Computed properties of HfNbGaC (P-3m1)

This crystal was modelled from HfNbInC (P-3m1; itself a constructed crystal) by replacing In by Ga.

Structure relaxed by r2SCAN in our DFT code. Relaxed separately: the hybrid HSE06 (our DFT code).

Computing times, on virtual CPUs of a shared AMD EPYC server
Method | k-points | One run
r2SCAN (our DFT code) | 14×14×3 | 71 s on 1 CPU
MS-PBEl (VASP) | 14×14×3 | not given
r2SCAN+SOC (our DFT code) | 14×14×3 | 68 s on 2 CPUs
HISS (our DFT code) | 11×11×3 | 29 s on 8 CPUs
HSE06 (our DFT code) | 11×11×3 | 29 s on 8 CPUs
PBEsol+DMFT (w2dynamics) | 12×12×2 | not given
One run is the wall time to compute the 8-atom cell from scratch, at fixed geometry with those k-points, plus any analysis of its bands, orbitals and charges, which differs between methods. DMFT's k-points and times are for primitive cells, which can have fewer atoms, and one run covers its bands and all the iterations of its loop.

The formation energy's elemental references include diamond-cubic C. The resistivity is only the part that phonons cause in a perfect, ordered crystal, by the Boltzmann equation with harmonic phonons and no thermal expansion. In tests, half of 74 compounds measured 1.1 to 2 times r2SCAN's value, or 1.2 to 2.1 times PBEsol's, in part from their defects. A quarter measured more, carbides often several times as much, and a few about a third less than was computed. Spin-orbit coupling is left out, and can matter with Hf: in tests with Ta, W, Re, Ir and Pt, leaving it out put the resistivity 4 to 36% low. The mean over directions is the inverse of the mean conductivity, and is near a polycrystal's value. HSE06 tends to make a metal's bands too wide and its moments too large, so a GGA is often nearer to measurement.

Property | Method and value
Formation energy (eV/atom) | r2SCAN gives −0.749, HSE06 gives −0.764
Volume per atom (Å³) | r2SCAN gives 15.31, HSE06 gives 15.27
Resistivity from phonons at 300 K (mean over directions), in μΩ cm | r2SCAN gives 39.8

It has no band gap in r2SCAN, and the states at the Fermi level are mainly Nb d and Hf d. It has none in HISS or HSE06 either. Dynamical mean-field theory (PBEsol+DMFT in w2dynamics; U = 3 eV and J = 0.48 eV on Nb d) describes the paramagnet at 600 K. Such results depend on U and J. The paramagnet is a Fermi liquid. It has a mass enhancement of 1.0 and no large unscreened d moment.

At 0 K, r2SCAN finds no imaginary vibration in a supercell of 400 atoms.

data_HfNbGaC
_symmetry_space_group_name_H-M 'P-3m1'
_symmetry_Int_Tables_number 164
_cell_length_a 3.208
_cell_length_b 3.208
_cell_length_c 13.738
_cell_angle_alpha 90
_cell_angle_beta 90
_cell_angle_gamma 120
loop_
_atom_site_label
_atom_site_fract_x
_atom_site_fract_y
_atom_site_fract_z
C1 0 0 0
C2 0 0 0.5
Nb1 0.3333 0.6667 0.4135
Ga1 0.6667 0.3333 0.2558
Hf1 0.3333 0.6667 0.0923